Relaxed surfaces of La4Si3 (I-43d)

Miller indices refer to the conventional cell with roughly a = 9.3 Å. A slab's termination, or an adsorbate's site, needn't be the most stable one. Unless it was free, the lattice is the bulk crystal's, which may come from another functional.

A (321) slab (40 La and 30 Si atoms), relaxed in r2SCAN with the first 29 atoms held:
70
Lattice="8.0935 0 0 -2.6978 20.1887 0 0 0 29.4583" pbc="T T F"
Si 0.674 14.961 12.211
La 5.037 6.442 12.483
La 3.688 16.537 12.483
Si 4.721 3.064 12.836
La 0.99 8.17 12.815
La 3.688 10.623 12.896
Si 2.023 18.927 13.46
Si 0.674 1.983 14.084
La 2.339 4.565 14.064
La -0.359 17.113 14.145
Si -0.674 6.129 14.397
Si 0.674 11.176 14.397
La -1.621 13.699 14.397
La 2.426 13.699 14.397
Si 3.372 7.751 14.709
La 6.385 9.327 14.981
La 5.037 19.421 14.981
La 3.688 0.96 15.313
Si 4.721 16.043 15.333
La 6.385 3.413 15.394
Si 4.721 11.717 15.958
La 2.339 9.902 16.643
Si 0.674 14.961 16.582
La 2.339 17.543 16.562
Si 3.372 3.966 16.894
La 1.077 6.489 16.894
La 5.124 6.489 16.894
Si -0.674 19.107 16.894
Si 6.07 0.541 17.207
La 6.553 2.774 8.193
La 4.842 19.137 9.136
Si 5.826 5.48 9.408
Si 3.546 16.396 9.38
Si 4.879 0.613 9.458
La -0.171 7.776 9.552
La 3.865 8.049 9.61
Si 0.606 1.873 9.819
La 3.498 3.553 10.002
La 2.519 13.647 10.081
Si 1.809 10.189 10.316
La -1.826 15.428 10.428
La 1.163 17.973 10.497
Si 2.015 6.053 10.954
Si 6.058 9.096 11.541
La -0.374 4.203 11.644
La -0.445 11.685 11.617
Si -1.897 18.279 11.734
La 2.424 0.706 11.879
La 6.503 0.792 11.962
Si 4.729 13.412 11.983
La 0.997 2.046 17.399
La -0.348 12.183 17.413
Si -0.733 9.004 17.787
La 3.715 13.942 17.784
La -1.703 16.345 17.817
Si 7.404 4.496 18.261
La 5.097 2.708 19.026
Si 3.096 7.734 18.968
La 4.882 10.418 19.084
Si 2.133 11.832 19.236
Si 3.407 16.856 19.34
La 1.105 19.242 19.407
La 5.376 19.355 19.448
Si 6.168 13.515 19.582
La 1.955 4.683 19.666
La 0.871 14.856 19.918
Si 2.411 1.664 19.994
La 0.964 9.305 20.144
Si -0.824 17.297 20.632
La 5.104 15.578 21.353
